Relaxed point defects in HfSe2Cl2 (C2/m)

Each is one defect in a periodic cell, named by the atoms that it adds and removes. Nearby atoms may have rearranged, and its site needn't be the most stable one. Unless it was free, the lattice is the bulk crystal's, which may come from another functional.

Hf in place of one Se atom (Cl20Hf11Se19, charge -4), loosely relaxed in r2SCAN+rVV10:
50
Lattice="-9.1088 0 6.0546 -6.9094 -6.0635 -6.4721 6.9094 -6.0635 6.4721" pbc="T T T"
Se -5.897 -6.069 -5.031
Se -8.781 -6.065 -2.537
Se -2.988 -6.065 -2.153
Cl -4.33 -9.5 -1.462
Cl -4.331 -2.635 -1.462
Se -11.574 -6.069 -1.101
Se -5.337 -6.066 -0.852
Hf -9.291 -7.625 -0.537
Hf -9.304 -4.504 -0.527
Hf -3.288 -7.732 0.018
Hf -3.287 -4.4 0.019
Se -7.268 -6.068 0.59
Se -1.265 -6.068 0.711
Cl -8.523 -9.364 1.188
Cl -8.532 -2.772 1.191
Cl 0.877 -8.665 1.349
Hf -12.341 -6.075 1.29
Cl 0.873 -3.475 1.344
Cl -2.105 -9.547 1.367
Cl -5.287 -8.73 1.432
Cl -5.289 -3.402 1.435
Cl -2.107 -2.588 1.368
Se -9.762 -6.072 1.7
Se -3.45 -6.066 2.144
Se -5.683 -6.068 4.093
Se 0.576 -6.069 4.251
Cl -10.311 -8.668 4.447
Cl -10.312 -3.469 4.45
Cl -7.056 -9.567 4.67
Cl -0.527 -9.326 4.723
Cl -0.526 -2.814 4.713
Cl -7.055 -2.571 4.669
Cl -3.885 -8.78 4.975
Cl -3.887 -3.357 4.988
Se -8.068 -6.069 5.311
Se -1.476 -6.068 5.615
Hf -9.26 -10.412 5.795
Se 4.822 -6.068 5.816
Hf -9.258 -1.724 5.793
Hf -6.133 -7.71 6.159
Hf -6.131 -4.429 6.159
Hf 0.509 -7.73 6.427
Hf 0.508 -4.404 6.426
Se -4.161 -6.071 7.064
Se 2.462 -6.067 7.214
Cl -5.261 -9.613 7.888
Cl -5.271 -2.525 7.899
Se -6.301 -6.069 8.343
Se 0.274 -6.068 8.56
Se -1.967 -6.068 10.28

Hf in place of one Se atom (Cl20Hf11Se19, charge +3, atomic moments summing to 0.7 μB), loosely relaxed in r2SCAN+rVV10:
50
Lattice="-9.1088 0 6.0546 -6.9094 -6.0635 -6.4721 6.9094 -6.0635 6.4721" pbc="T T T"
Se -6.152 -6.064 -4.662
Se -9.899 -6.062 -2.527
Hf -7.422 -6.063 -2.338
Se -3.082 -6.063 -2.164
Cl -4.267 -9.463 -1.672
Cl -4.268 -2.663 -1.673
Se -5.118 -6.064 -0.911
Hf -9.715 -7.905 -0.297
Hf -9.715 -4.221 -0.297
Hf -3.138 -7.855 -0.088
Hf -3.138 -4.272 -0.088
Se -11.626 -6.063 0.092
Se -7.765 -6.063 0.364
Se -1.261 -6.063 0.784
Cl -8.351 -9.484 1.041
Cl -8.351 -2.642 1.042
Cl -5.213 -8.716 1.248
Cl -5.213 -3.411 1.249
Cl -2.004 -9.544 1.387
Cl -2.004 -2.584 1.387
Cl 1.18 -8.644 1.46
Cl 1.18 -3.483 1.46
Se -10.124 -6.063 1.876
Se -3.269 -6.063 1.971
Se -5.85 -6.063 3.922
Se 0.71 -6.063 4.049
Cl -0.615 -9.605 4.502
Cl -10.178 -8.673 4.509
Cl -10.178 -3.454 4.509
Cl -0.615 -2.52 4.5
Cl -3.852 -8.733 4.61
Cl -3.851 -3.393 4.61
Cl -6.915 -9.702 4.762
Cl -6.916 -2.425 4.761
Se -7.801 -6.064 5.215
Se -1.274 -6.063 5.296
Se 5.118 -6.063 5.637
Hf -9.07 -10.281 6.006
Hf -9.07 -1.846 6.005
Hf -5.877 -7.779 6.076
Hf -5.877 -4.348 6.075
Hf 0.649 -7.788 6.18
Hf 0.649 -4.339 6.179
Se -3.928 -6.063 6.83
Se 2.5 -6.063 7.048
Cl -4.63 -9.229 7.708
Cl -4.629 -2.898 7.708
Se -5.835 -6.063 8.182
Se 0.526 -6.063 8.298
Se -1.971 -6.063 10.516

Hf in place of one Se atom (Cl20Hf11Se19, charge -1, atomic moments summing to 0.6 μB), loosely relaxed in r2SCAN+rVV10:
50
Lattice="-9.1088 0 6.0546 -6.9094 -6.0635 -6.4721 6.9094 -6.0635 6.4721" pbc="T T T"
Se -6.452 -6.07 -4.717
Se -9.187 -5.982 -2.318
Se -3.243 -6.03 -2.142
Cl -4.369 -9.381 -1.537
Cl -4.329 -2.618 -1.447
Se -5.179 -6.062 -0.815
Se -11.76 -5.958 -0.798
Hf -9.581 -7.661 -0.393
Hf -9.6 -4.33 -0.268
Hf -3.22 -7.767 0.029
Hf -0.968 -1.483 0.012
Hf -3.299 -4.385 0.055
Se -7.689 -6.026 0.743
Se -1.27 -6.02 0.73
Cl -8.534 -9.413 1.191
Cl 1.155 -3.276 1.183
Cl -8.508 -2.598 1.248
Cl -2.006 -9.493 1.43
Cl 1.148 -8.779 1.421
Cl -5.27 -8.686 1.406
Cl -5.352 -3.449 1.396
Cl -2.278 -2.637 1.707
Se -9.74 -6.066 1.856
Se -3.338 -6.087 2.169
Se -5.688 -6.176 3.914
Se 0.627 -6.032 4.224
Cl -6.681 -2.806 4.386
Cl -10.301 -8.596 4.484
Cl -7.101 -9.465 4.559
Cl -10.331 -3.403 4.626
Cl -3.841 -8.72 4.722
Cl -3.665 -3.518 4.787
Cl -0.553 -2.603 4.799
Cl -0.59 -9.413 4.857
Se -7.846 -6.102 5.257
Se -1.375 -6.029 5.442
Se 4.629 -5.772 5.529
Hf -9.175 -10.276 5.871
Hf -5.842 -4.525 5.972
Hf -5.901 -7.838 6.077
Hf 0.5 -4.278 6.347
Hf -6.841 -1.168 6.302
Hf 0.511 -7.744 6.381
Se -3.984 -6.093 7.042
Se 2.424 -5.984 7.241
Cl -4.952 -2.592 7.523
Cl -4.763 -9.417 7.673
Se -6.038 -6.089 8.194
Se 0.363 -6.004 8.448
Se -1.441 -6.29 10.919

Hf in place of one Se atom (Cl20Hf11Se19, charge -3, atomic moments summing to 0.7 μB), loosely relaxed in r2SCAN+rVV10:
50
Lattice="-9.1088 0 6.0546 -6.9094 -6.0635 -6.4721 6.9094 -6.0635 6.4721" pbc="T T T"
Se -6.427 -6.049 -4.68
Se -9.199 -5.99 -2.311
Se -3.219 -6.039 -2.093
Cl -4.346 -9.368 -1.51
Cl -4.317 -2.652 -1.449
Se -11.833 -5.901 -0.773
Se -5.166 -6.064 -0.748
Hf -9.62 -7.636 -0.391
Hf -9.639 -4.331 -0.271
Hf -0.79 -1.535 0.022
Hf -3.18 -7.738 0.096
Hf -3.252 -4.408 0.113
Se -7.709 -6.017 0.726
Se -1.207 -6.031 0.737
Cl -8.551 -9.407 1.173
Cl 1.135 -3.319 1.232
Cl -8.507 -2.592 1.22
Cl 1.177 -8.792 1.417
Cl -5.283 -8.711 1.42
Cl -5.356 -3.419 1.397
Cl -2.011 -9.51 1.469
Cl -2.269 -2.624 1.691
Se -9.771 -6.06 1.873
Se -3.402 -6.078 2.232
Se -5.656 -6.16 3.866
Se 0.667 -6.027 4.19
Cl -6.751 -2.829 4.353
Cl -7.111 -9.444 4.543
Cl -10.302 -8.597 4.542
Cl -10.309 -3.439 4.627
Cl -3.837 -8.722 4.699
Cl -0.59 -9.414 4.848
Cl -3.692 -3.455 4.756
Cl -0.55 -2.599 4.805
Se -7.931 -6.109 5.328
Se -1.375 -6.023 5.427
Se 4.662 -5.812 5.579
Hf -9.17 -10.338 5.894
Hf -5.901 -4.563 5.929
Hf -5.926 -7.793 6.033
Hf 0.534 -7.733 6.349
Hf 0.52 -4.288 6.328
Hf -6.891 -1.227 6.285
Se -3.97 -6.068 6.952
Se 2.469 -5.979 7.182
Cl -4.982 -2.59 7.502
Cl -4.745 -9.369 7.663
Se -6.033 -6.085 8.172
Se 0.363 -6.009 8.408
Se -1.476 -6.245 10.861

Hf in place of one Se atom (Cl20Hf11Se19, charge -5, atomic moments summing to 0.8 μB), relaxed in r2SCAN+rVV10:
50
Lattice="-9.1088 0 6.0546 -6.9094 -6.0635 -6.4721 6.9094 -6.0635 6.4721" pbc="T T T"
Se -5.876 -6.069 -5.039
Se -8.781 -6.067 -2.636
Se -2.997 -6.067 -2.132
Cl -4.33 -9.51 -1.455
Cl -4.33 -2.625 -1.455
Se -11.625 -6.069 -1.143
Se -5.334 -6.068 -0.847
Hf -9.266 -7.528 -0.566
Hf -9.267 -4.608 -0.564
Hf -3.289 -7.727 0.005
Hf -3.29 -4.408 0.006
Se -7.262 -6.068 0.605
Se -1.256 -6.068 0.718
Cl -8.512 -9.36 1.174
Hf -12.256 -6.07 1.248
Cl -8.513 -2.775 1.174
Cl 0.875 -8.659 1.348
Cl 0.874 -3.478 1.348
Cl -2.105 -9.536 1.365
Cl -5.284 -8.733 1.427
Cl -5.285 -3.401 1.429
Cl -2.106 -2.601 1.366
Se -9.764 -6.069 1.754
Se -3.453 -6.068 2.139
Se -5.677 -6.069 4.102
Se 0.567 -6.068 4.256
Cl -10.311 -8.677 4.451
Cl -10.311 -3.461 4.452
Cl -7.07 -9.554 4.67
Cl -0.516 -9.321 4.708
Cl -0.517 -2.817 4.705
Cl -7.069 -2.584 4.668
Cl -3.908 -8.792 5.013
Cl -3.908 -3.346 5.016
Se -8.051 -6.069 5.322
Se -1.504 -6.068 5.611
Hf -9.254 -10.419 5.811
Se 4.823 -6.068 5.839
Hf -9.253 -1.717 5.81
Hf -6.104 -7.717 6.168
Hf -6.104 -4.421 6.168
Hf 0.474 -7.737 6.426
Hf 0.474 -4.397 6.426
Se -4.14 -6.069 7.073
Se 2.433 -6.068 7.219
Cl -5.293 -9.61 7.916
Cl -5.294 -2.526 7.919
Se -6.303 -6.068 8.345
Se 0.259 -6.067 8.565
Se -1.974 -6.068 10.281

Hf in place of one Cl atom (Cl19Hf11Se20, charge +1), loosely relaxed in r2SCAN+rVV10:
50
Lattice="-9.1088 0 6.0546 -6.9094 -6.0635 -6.4721 6.9094 -6.0635 6.4721" pbc="T T T"
Se -7.103 -6.119 -4.401
Se -9.594 -6.13 -2.382
Se -3.402 -6.073 -2.127
Cl -4.484 -9.411 -1.482
Cl -4.411 -2.679 -1.543
Se -11.581 -6.103 -1.16
Cl -1.422 -8.921 -0.962
Se -5.35 -5.997 -0.816
Hf -9.695 -7.857 -0.253
Hf -9.666 -4.389 -0.263
Hf -3.376 -4.285 0.017
Hf -0.076 -1.937 0.003
Hf -3.554 -7.667 0.065
Se -14.146 -6.322 0.537
Se -1.45 -6.069 0.488
Se -7.847 -6.12 0.69
Cl -8.564 -2.669 1.211
Cl -8.542 -9.519 1.257
Cl -5.376 -3.363 1.387
Cl -5.315 -8.814 1.452
Cl 1.046 -3.71 1.542
Cl -2.117 -2.691 1.464
Hf 0.766 -6.415 1.705
Cl 0.63 -8.861 1.784
Se -9.862 -6.119 1.887
Se -3.496 -6.066 2.274
Se -5.58 -6.093 3.585
Se 0.893 -6.05 4.216
Cl -3.706 -8.848 4.468
Cl -10.36 -3.496 4.543
Cl -3.832 -3.4 4.589
Cl -7.074 -9.588 4.733
Cl -7.113 -2.81 4.676
Cl -0.638 -9.609 4.849
Cl -0.685 -2.599 4.835
Se -7.716 -6.267 5.262
Se -1.561 -6.081 5.332
Se 5.008 -6.206 5.589
Hf -5.493 -7.703 5.785
Hf -8.993 -10.65 5.923
Hf -5.71 -4.5 5.936
Hf 0.367 -7.814 6.277
Hf 0.351 -4.351 6.288
Se -3.566 -6.102 6.693
Se 2.284 -6.068 7.178
Cl -4.853 -9.491 7.441
Cl -4.837 -2.788 7.553
Se -5.834 -6.228 8.137
Se 0.305 -6.089 8.414
Se -2.131 -6.255 10.349

Hf in place of one Cl atom (Cl19Hf11Se20, charge +3), loosely relaxed in r2SCAN+rVV10:
50
Lattice="-9.1088 0 6.0546 -6.9094 -6.0635 -6.4721 6.9094 -6.0635 6.4721" pbc="T T T"
Se -7.094 -6.235 -4.341
Se -9.592 -6.138 -2.463
Se -3.101 -6.159 -2.238
Cl -4.346 -9.613 -1.666
Cl -4.345 -2.725 -1.687
Se -5.141 -6.156 -1.096
Se -11.486 -6.122 -1.097
Hf -9.564 -7.916 -0.372
Hf -9.47 -4.507 -0.284
Hf -3.333 -7.931 -0.175
Hf -3.308 -4.361 -0.168
Hf -0.057 -1.798 -0.036
Hf -0.363 -10.566 0.051
Se -14.257 -5.92 0.421
Se -7.602 -6.231 0.48
Se -1.436 -6.175 0.742
Cl -8.432 -9.553 1.15
Cl -5.323 -8.801 1.231
Cl -5.319 -3.53 1.242
Cl -8.445 -2.748 1.181
Cl -11.526 -3.674 1.273
Cl -2.09 -2.751 1.36
Cl -2.144 -9.559 1.464
Hf 1.035 -6.063 1.528
Cl 1.186 -3.536 1.581
Se -9.521 -6.251 1.811
Se -3.441 -6.165 1.969
Se 0.712 -6.225 4.026
Se -5.881 -6.494 4.239
Cl -10.237 -3.5 4.542
Cl -3.842 -3.47 4.488
Cl -10.221 -8.785 4.577
Cl -0.586 -9.646 4.717
Cl -3.735 -8.837 4.67
Cl -0.641 -2.738 4.656
Cl -6.954 -2.477 4.771
Se -7.923 -5.597 4.957
Se -1.474 -6.162 5.296
Se 4.877 -6.232 5.525
Hf -5.661 -4.322 5.97
Hf 0.435 -7.93 6.22
Hf 0.432 -4.404 6.188
Hf -5.116 -7.816 6.414
Se -3.481 -5.947 6.82
Cl -7.648 -8.493 6.954
Se 2.307 -6.161 7.031
Cl -4.713 -2.684 7.547
Se 0.371 -6.153 8.327
Se -5.702 -6.001 8.337
Se -2.178 -6.07 10.418

Hf in place of one Cl atom (Cl19Hf11Se20, charge +5), loosely relaxed in r2SCAN+rVV10:
50
Lattice="-9.1088 0 6.0546 -6.9094 -6.0635 -6.4721 6.9094 -6.0635 6.4721" pbc="T T T"
Se -7.254 -5.853 -4.67
Se -9.613 -5.981 -2.227
Se -3.303 -6.023 -2.075
Cl -4.563 -9.392 -1.525
Cl -1.472 -8.817 -1.223
Cl -4.008 -2.438 -1.247
Se -11.657 -6.167 -1.059
Se -5.266 -5.911 -0.78
Hf -9.738 -7.907 -0.192
Hf -3.524 -7.727 -0.005
Hf -9.853 -4.509 -0.026
Hf -3.151 -4.419 0.167
Se -14.239 -6.081 0.372
Se -7.897 -6.124 0.763
Cl 0.748 -8.637 1.019
Se -1.436 -6.285 0.955
Cl -8.493 -2.676 0.98
Cl -8.595 -9.606 1.281
Cl -5.3 -3.385 1.414
Cl -5.32 -8.71 1.502
Cl 1.093 -3.445 1.452
Cl -2.076 -2.619 1.472
Se -9.891 -6.185 2.027
Se -3.411 -6.123 2.213
Hf 1.804 -8.255 3.122
Se -5.891 -6.054 3.912
Se 0.678 -6.006 3.988
Cl -0.099 -9.279 4.298
Cl -7.076 -9.548 4.365
Cl -7.068 -2.649 4.546
Cl -10.239 -3.666 4.665
Cl -3.879 -3.491 4.72
Cl -3.918 -8.808 4.897
Cl -0.754 -2.616 4.86
Se -7.857 -6.009 5.173
Se -1.265 -6.151 5.316
Se 4.992 -6.191 5.301
Hf -9.057 -10.645 5.494
Hf -6.039 -7.81 5.914
Hf -5.972 -4.24 6.019
Hf -9.167 -1.858 5.992
Hf 0.597 -7.757 6.393
Hf 0.381 -4.183 6.413
Se -4.187 -6.203 6.971
Se 2.358 -5.907 7.153
Cl -4.858 -2.757 7.674
Cl -5.317 -9.368 7.953
Se -6.122 -6.041 8.283
Se 0.417 -6.044 8.448
Se -2.139 -6.411 10.104

Hf in place of one Cl atom (Cl19Hf11Se20, charge -1), loosely relaxed in r2SCAN+rVV10:
50
Lattice="-9.1088 0 6.0546 -6.9094 -6.0635 -6.4721 6.9094 -6.0635 6.4721" pbc="T T T"
Se -6.759 -6.005 -4.291
Se -9.532 -6.168 -2.412
Se -3.213 -6.049 -2.068
Cl -7.504 -3.629 -1.599
Cl -4.418 -2.736 -1.59
Cl -4.315 -9.459 -1.513
Se -11.515 -6.169 -1.181
Se -5.159 -6.096 -0.756
Hf -9.645 -7.911 -0.278
Hf -9.641 -4.426 -0.265
Hf 0.035 -1.739 0.033
Hf -3.234 -7.732 0.081
Hf -3.312 -4.253 0.054
Se -13.973 -6.094 0.4
Se -7.775 -6.161 0.645
Se -1.374 -5.851 0.738
Cl -8.439 -9.551 1.213
Cl -8.548 -2.706 1.219
Cl -5.15 -8.9 1.385
Cl -5.347 -3.366 1.369
Hf 0.637 -7.192 1.538
Cl 1.142 -3.429 1.496
Cl -2.099 -2.534 1.465
Cl -1.352 -9.028 1.728
Se -9.784 -6.178 1.862
Se -3.485 -6.064 2.288
Se -5.668 -6.149 3.701
Se 0.647 -6.207 4.04
Cl -6.944 -9.601 4.546
Cl -3.71 -8.884 4.55
Cl -3.827 -3.477 4.642
Cl -10.333 -3.321 4.6
Cl -7.072 -2.717 4.645
Cl -10.247 -8.658 4.687
Cl -0.619 -2.655 4.776
Se -7.876 -6.159 5.314
Se -1.596 -6.117 5.436
Se 5.074 -5.912 5.826
Hf -5.713 -7.823 5.85
Hf -5.825 -4.548 6.02
Hf -8.857 -10.307 6.085
Hf 0.347 -7.833 6.233
Hf 0.431 -4.402 6.212
Se -3.776 -6.165 6.804
Se 2.308 -6.146 7.013
Cl -4.804 -9.568 7.478
Cl -4.767 -2.792 7.563
Se -6.126 -6.325 8.196
Se 0.396 -6.104 8.376
Se -2.168 -6.029 10.455

Hf in place of one Cl atom (Cl19Hf11Se20, charge -3), loosely relaxed in r2SCAN+rVV10:
50
Lattice="-9.1088 0 6.0546 -6.9094 -6.0635 -6.4721 6.9094 -6.0635 6.4721" pbc="T T T"
Se -7.025 -6.034 -4.186
Se -9.404 -6.144 -2.461
Se -3.079 -6.041 -2.13
Cl -4.396 -2.703 -1.618
Cl -4.309 -9.477 -1.547
Se -11.674 -6.161 -1.07
Se -5.157 -6.084 -0.845
Hf -9.698 -7.821 -0.378
Hf -9.683 -4.5 -0.353
Hf -3.229 -7.703 0.005
Hf -3.292 -4.251 -0.016
Hf 0.09 -1.653 0.209
Se -7.745 -6.164 0.541
Se -13.833 -6.097 0.472
Se -1.377 -5.844 0.752
Cl -8.443 -9.514 1.153
Cl -8.542 -2.732 1.179
Cl -5.156 -8.878 1.33
Cl -5.357 -3.388 1.314
Hf 0.619 -7.205 1.535
Cl 1.131 -3.487 1.548
Cl -2.154 -2.584 1.497
Cl -1.336 -8.987 1.777
Se -9.79 -6.177 1.823
Se -3.504 -6.068 2.235
Se -5.679 -6.158 3.707
Se 0.65 -6.211 4.036
Cl -3.728 -8.86 4.524
Cl -6.942 -9.606 4.595
Cl -3.848 -3.496 4.618
Cl -10.3 -3.269 4.67
Cl -7.055 -2.718 4.713
Cl -0.617 -2.711 4.714
Cl -0.583 -9.645 4.842
Cl -10.219 -8.692 4.759
Se -7.89 -6.161 5.317
Se -1.623 -6.118 5.411
Hf -5.714 -7.831 5.854
Se 5.077 -5.91 5.868
Hf -5.821 -4.551 6.023
Hf 0.327 -7.829 6.227
Hf 0.406 -4.394 6.194
Hf -8.793 -10.402 6.256
Se -3.748 -6.163 6.799
Se 2.289 -6.138 7.025
Cl -4.773 -9.524 7.483
Cl -4.766 -2.837 7.567
Se -6.12 -6.346 8.168
Se 0.352 -6.094 8.37
Se -2.111 -6.027 10.568

Hf in place of one Cl atom (Cl19Hf11Se20, charge +2, atomic moments summing to 0.7 μB), relaxed in r2SCAN+rVV10:
50
Lattice="-9.1088 0 6.0546 -6.9094 -6.0635 -6.4721 6.9094 -6.0635 6.4721" pbc="T T T"
Se -7.078 -6.1 -4.385
Se -9.606 -6.13 -2.4
Se -3.292 -6.083 -2.101
Cl -4.398 -2.666 -1.553
Cl -4.479 -9.446 -1.497
Se -11.579 -6.103 -1.154
Cl -1.407 -8.888 -0.934
Se -5.302 -6.001 -0.89
Hf -9.688 -7.855 -0.265
Hf -9.659 -4.393 -0.278
Hf -3.358 -4.275 0.01
Hf -0.08 -1.912 0.015
Hf -3.557 -7.696 0.054
Se -14.134 -6.319 0.531
Se -7.825 -6.121 0.662
Se -1.468 -6.104 0.719
Cl -8.572 -2.663 1.202
Cl -8.554 -9.533 1.25
Cl -5.333 -8.8 1.443
Cl -5.374 -3.38 1.374
Cl 1.105 -3.727 1.527
Cl -2.101 -2.695 1.487
Hf 0.905 -6.379 1.623
Cl 0.782 -8.847 1.73
Se -9.829 -6.117 1.87
Se -3.555 -6.055 2.229
Se -5.629 -6.081 3.683
Se 0.704 -6.076 4.169
Cl -3.739 -8.833 4.477
Cl -10.341 -3.539 4.599
Cl -3.864 -3.401 4.593
Cl -7.069 -9.601 4.685
Cl -7.13 -2.788 4.652
Cl -0.649 -9.595 4.819
Cl -0.693 -2.618 4.819
Se -7.804 -6.262 5.179
Se -1.536 -6.082 5.378
Se 5.004 -6.19 5.628
Hf -5.562 -7.766 5.792
Hf -8.982 -10.634 5.939
Hf -5.762 -4.443 5.951
Hf 0.37 -7.848 6.287
Hf 0.347 -4.334 6.299
Se -3.703 -6.097 6.658
Se 2.276 -6.072 7.121
Cl -4.847 -9.497 7.451
Cl -4.831 -2.78 7.559
Se -5.759 -6.226 8.252
Se 0.332 -6.096 8.407
Se -2.159 -6.246 10.359

Hf in place of one Cl atom (Cl19Hf11Se20, charge +4, atomic moments summing to 0.7 μB), loosely relaxed in r2SCAN+rVV10:
50
Lattice="-9.1088 0 6.0546 -6.9094 -6.0635 -6.4721 6.9094 -6.0635 6.4721" pbc="T T T"
Se -7.233 -5.872 -4.637
Se -9.645 -5.981 -2.243
Se -3.299 -6.025 -2.096
Cl -4.57 -9.401 -1.566
Cl -4.02 -2.424 -1.269
Cl -1.475 -8.847 -1.201
Se -11.668 -6.168 -1.047
Se -5.27 -5.919 -0.817
Hf -9.735 -7.896 -0.198
Hf -3.544 -7.738 -0.029
Hf -9.874 -4.492 -0.034
Hf -3.175 -4.412 0.14
Se -14.221 -6.098 0.401
Se -7.892 -6.106 0.711
Se -1.465 -6.285 0.93
Cl 0.765 -8.636 1.037
Cl -8.517 -2.704 1.035
Cl -8.574 -9.557 1.283
Cl -5.315 -3.378 1.377
Cl -5.328 -8.731 1.454
Cl 1.104 -3.457 1.49
Cl -2.076 -2.634 1.468
Se -9.848 -6.171 2.026
Se -3.44 -6.122 2.19
Hf 1.775 -8.128 3.132
Se -5.905 -6.049 3.917
Se 0.584 -6.009 3.961
Cl -0.112 -9.301 4.338
Cl -7.063 -9.538 4.399
Cl -7.061 -2.676 4.592
Cl -10.235 -3.667 4.669
Cl -3.891 -3.461 4.716
Cl -0.766 -2.599 4.835
Cl -3.893 -8.823 4.855
Se -7.825 -6.024 5.242
Se 5.028 -6.21 5.331
Se -1.409 -6.134 5.446
Hf -9.026 -10.652 5.525
Hf -5.959 -7.788 5.964
Hf -9.143 -1.874 6.009
Hf -5.933 -4.28 6.082
Hf 0.345 -4.23 6.342
Hf 0.513 -7.747 6.355
Se -4.062 -6.166 6.861
Se 2.323 -5.925 7.094
Cl -4.841 -2.729 7.692
Cl -5.278 -9.401 7.904
Se -6.052 -6.066 8.334
Se 0.42 -6.035 8.443
Se -2.109 -6.403 10.118

Hf in place of one Cl atom (Cl19Hf11Se20, charge -2, atomic moments summing to 0.6 μB), loosely relaxed in r2SCAN+rVV10:
50
Lattice="-9.1088 0 6.0546 -6.9094 -6.0635 -6.4721 6.9094 -6.0635 6.4721" pbc="T T T"
Se -6.908 -6.042 -4.24
Se -9.454 -6.145 -2.451
Se -3.171 -6.04 -2.089
Cl -7.493 -3.613 -1.603
Cl -4.406 -2.72 -1.592
Cl -4.323 -9.463 -1.527
Se -11.616 -6.162 -1.141
Se -5.146 -6.085 -0.809
Hf -9.685 -7.864 -0.357
Hf -9.673 -4.462 -0.328
Hf -3.293 -4.241 0.038
Hf -3.236 -7.721 0.052
Hf 0.076 -1.692 0.129
Se -13.871 -6.098 0.429
Se -7.78 -6.163 0.606
Se -1.374 -5.86 0.729
Cl -8.449 -9.522 1.173
Cl -8.551 -2.725 1.196
Cl -5.154 -8.887 1.36
Cl -5.351 -3.374 1.35
Hf 0.637 -7.19 1.545
Cl 1.143 -3.477 1.515
Cl -2.117 -2.566 1.497
Cl -1.282 -9.003 1.782
Se -9.783 -6.183 1.831
Se -3.494 -6.07 2.264
Se -5.675 -6.156 3.694
Se 0.665 -6.207 4.046
Cl -3.717 -8.864 4.527
Cl -6.942 -9.604 4.567
Cl -3.84 -3.492 4.615
Cl -10.322 -3.287 4.644
Cl -10.252 -8.688 4.738
Cl -7.065 -2.719 4.676
Cl -0.625 -2.677 4.742
Se -7.881 -6.168 5.31
Se -1.62 -6.119 5.415
Hf -5.714 -7.826 5.847
Se 5.075 -5.907 5.865
Hf -5.826 -4.551 6.014
Hf -8.802 -10.361 6.193
Hf 0.329 -7.828 6.235
Hf 0.405 -4.399 6.201
Se -3.751 -6.164 6.794
Se 2.285 -6.138 7.034
Cl -4.787 -9.548 7.472
Cl -4.769 -2.809 7.546
Se -6.106 -6.333 8.172
Se 0.356 -6.094 8.376
Se -2.147 -6.019 10.526

Se in place of one Hf atom (Cl20Hf9Se21, charge -2), loosely relaxed in r2SCAN+rVV10:
50
Lattice="-9.1088 0 6.0546 -6.9094 -6.0635 -6.4721 6.9094 -6.0635 6.4721" pbc="T T T"
Se -7.05 -6.476 -3.881
Se -9.467 -6.103 -2.574
Se -3.136 -6.038 -2.187
Cl -4.387 -9.526 -1.552
Cl -4.262 -2.582 -1.503
Se -11.472 -5.985 -1.186
Se -5.1 -6.11 -0.918
Hf -9.63 -7.764 -0.39
Hf -9.591 -4.303 -0.396
Se -14.182 -5.95 -0.293
Hf -3.172 -7.885 -0.031
Hf -3.23 -4.386 -0.041
Hf -0.045 -1.806 0.064
Se -7.695 -6.056 0.425
Se -1.362 -6.112 0.918
Se 0.04 -10.87 0.978
Cl -8.563 -9.477 1.153
Cl -8.447 -2.647 1.181
Cl -5.462 -8.63 1.288
Cl -5.316 -3.438 1.331
Cl 1.174 -3.455 1.535
Cl -2.129 -2.69 1.452
Cl -2.44 -9.407 1.69
Cl 1.406 -8.441 1.668
Se -9.608 -6.046 1.772
Se -3.382 -6.043 2.091
Se -5.911 -5.971 3.995
Se 0.6 -6.077 4.176
Cl -6.883 -9.244 4.512
Cl -3.868 -3.405 4.64
Cl -7.089 -2.67 4.642
Cl -0.556 -9.472 4.737
Cl -10.357 -8.673 4.733
Cl -3.723 -8.595 4.692
Cl -10.228 -3.604 4.698
Cl -0.663 -2.693 4.718
Se -1.382 -6.063 5.421
Se -7.798 -6.036 5.37
Se 5.143 -5.942 5.752
Hf -5.898 -7.807 6.128
Hf -5.876 -4.298 6.13
Hf 0.516 -7.801 6.302
Hf 0.47 -4.305 6.309
Se -3.926 -6.036 6.867
Se 2.352 -6.044 7.201
Cl -4.798 -2.498 7.53
Cl -4.675 -9.501 7.572
Se -5.766 -5.902 8.292
Se 0.369 -6.037 8.45
Se -2.499 -6.591 10.22

Se in place of one Hf atom (Cl20Hf9Se21, charge -4, atomic moments summing to 1.3 μB), loosely relaxed in r2SCAN+rVV10:
50
Lattice="-9.1088 0 6.0546 -6.9094 -6.0635 -6.4721 6.9094 -6.0635 6.4721" pbc="T T T"
Se -6.958 -6.211 -4.078
Se -9.447 -6.052 -2.416
Se -3.169 -5.95 -2.222
Cl -4.429 -9.465 -1.588
Cl -4.354 -2.619 -1.559
Se -11.586 -6.026 -1.019
Se -5.111 -6.068 -0.908
Hf -9.639 -7.755 -0.31
Hf -9.609 -4.325 -0.314
Hf -3.143 -7.852 -0.104
Hf -3.191 -4.313 -0.094
Se 0 -11.28 0
Se -7.69 -6.055 0.546
Se -13.884 -6.183 0.645
Se -1.303 -6.055 0.778
Cl -8.52 -9.452 1.233
Cl -8.428 -2.679 1.249
Cl -5.393 -8.615 1.3
Cl -5.26 -3.424 1.346
Cl -2.075 -2.635 1.402
Cl 1.303 -8.595 1.521
Cl 1.133 -3.46 1.481
Cl -2.291 -9.336 1.557
Se -9.649 -6.056 1.853
Se -3.271 -6.002 2.035
Se -5.835 -6.002 4.018
Se 0.544 -6.056 4.2
Cl -6.814 -9.336 4.495
Cl -10.409 -8.594 4.532
Cl -10.239 -3.459 4.574
Cl -3.847 -3.424 4.708
Cl -7.032 -2.637 4.65
Cl -0.587 -9.452 4.821
Cl -3.712 -8.615 4.753
Cl -0.679 -2.679 4.803
Se -7.804 -6.056 5.276
Se 4.778 -6.184 5.409
Se -1.416 -6.054 5.506
Hf -5.915 -4.313 6.148
Hf -9.107 -1.642 6.054
Hf -5.963 -7.853 6.157
Hf 0.532 -7.755 6.363
Hf 0.502 -4.325 6.367
Se -3.995 -6.068 6.961
Se 2.478 -6.026 7.074
Cl -4.676 -9.465 7.641
Cl -4.752 -2.62 7.613
Se -5.938 -5.952 8.275
Se 0.339 -6.052 8.469
Se -2.148 -6.211 10.133
